Relaxed point defects in Ni3As2O8 (Cmce)

Each is one defect in a periodic cell, named by the atoms that it adds and removes. Nearby atoms may have rearranged, and its site needn't be the most stable one. Unless it was free, the lattice is the bulk crystal's, which may come from another functional.

One O vacancy (As12Ni18O47, net moment 12 μB), relaxed in r2SCAN+U:
77
Lattice="5.9286 0 -8.1766 -2.9643 -5.6385 -8.1766 -2.9643 5.6385 -8.1766" pbc="T T T"
O 0.042 0.016 -22.476
As 0.02 -1.374 -21.398
O 1.421 -1.253 -20.45
As 0.139 1.405 -19.601
Ni -1.46 -1.48 -18.412
Ni 1.464 -1.468 -18.4
O -2.969 0.014 -18.394
O -0.021 -0.009 -18.387
O 0.009 -2.859 -18.271
As -2.939 1.396 -17.33
O -1.566 -1.36 -16.354
Ni 0.008 0.017 -16.384
O -1.566 1.366 -16.353
O 1.59 1.364 -16.359
O 1.407 -4.273 -16.345
O 1.585 -1.36 -16.348
O 1.412 4.278 -16.347
As -2.965 -1.408 -15.423
As 2.984 -1.399 -15.412
O 3.006 -2.793 -14.447
Ni -4.42 1.497 -14.408
O 0.015 2.85 -14.449
Ni 1.496 -4.134 -14.274
O -2.966 -0.014 -14.325
O 0.017 -0.02 -14.313
O 2.986 -0.024 -14.322
Ni -1.458 1.5 -14.323
Ni 1.507 1.509 -14.318
O 0.014 -2.783 -14.201
O 2.998 2.876 -14.179
O -2.971 2.809 -14.119
As 0.034 -1.403 -13.237
Ni 0.036 -5.615 -12.263
O -1.564 -4.278 -12.274
O -1.367 -1.391 -12.28
O 1.423 -1.359 -12.284
Ni -2.851 -0.06 -12.305
Ni 2.977 -0.002 -12.263
O -1.384 1.342 -12.279
O 1.414 1.362 -12.276
O -1.553 4.276 -12.276
O 1.582 4.269 -12.293
O 1.556 -4.277 -12.248
As 0.021 1.398 -11.323
O 2.948 -2.868 -10.352
O -2.973 -2.839 -10.377
O 0.008 2.79 -10.374
O -2.963 0.036 -10.255
Ni -1.476 -1.51 -10.226
Ni 1.501 -1.534 -10.232
Ni 4.419 -1.527 -10.213
O 0.01 0.019 -10.245
O 2.97 0.024 -10.208
Ni -1.483 4.139 -10.235
O -0.002 -2.853 -10.102
O -2.966 2.773 -10.129
As -2.954 1.401 -9.144
As 2.977 1.402 -9.123
O -1.392 -4.282 -8.217
O -1.547 -1.361 -8.187
O 1.567 -1.369 -8.173
Ni 0.019 -0.001 -8.191
Ni 5.92 0.009 -8.195
O -1.551 1.362 -8.2
O 1.572 1.362 -8.179
O -1.406 4.275 -8.182
As 2.97 -1.399 -7.232
O 0.005 2.859 -6.262
O 0.004 -0.042 -6.13
O 2.971 -0.025 -6.147
Ni -1.47 1.498 -6.146
Ni 1.494 1.499 -6.138
As 0.006 -1.401 -5.028
O -1.402 -1.398 -4.093
O -1.395 1.36 -4.103
As 0.003 1.404 -3.149
O -0.006 0.023 -2.069
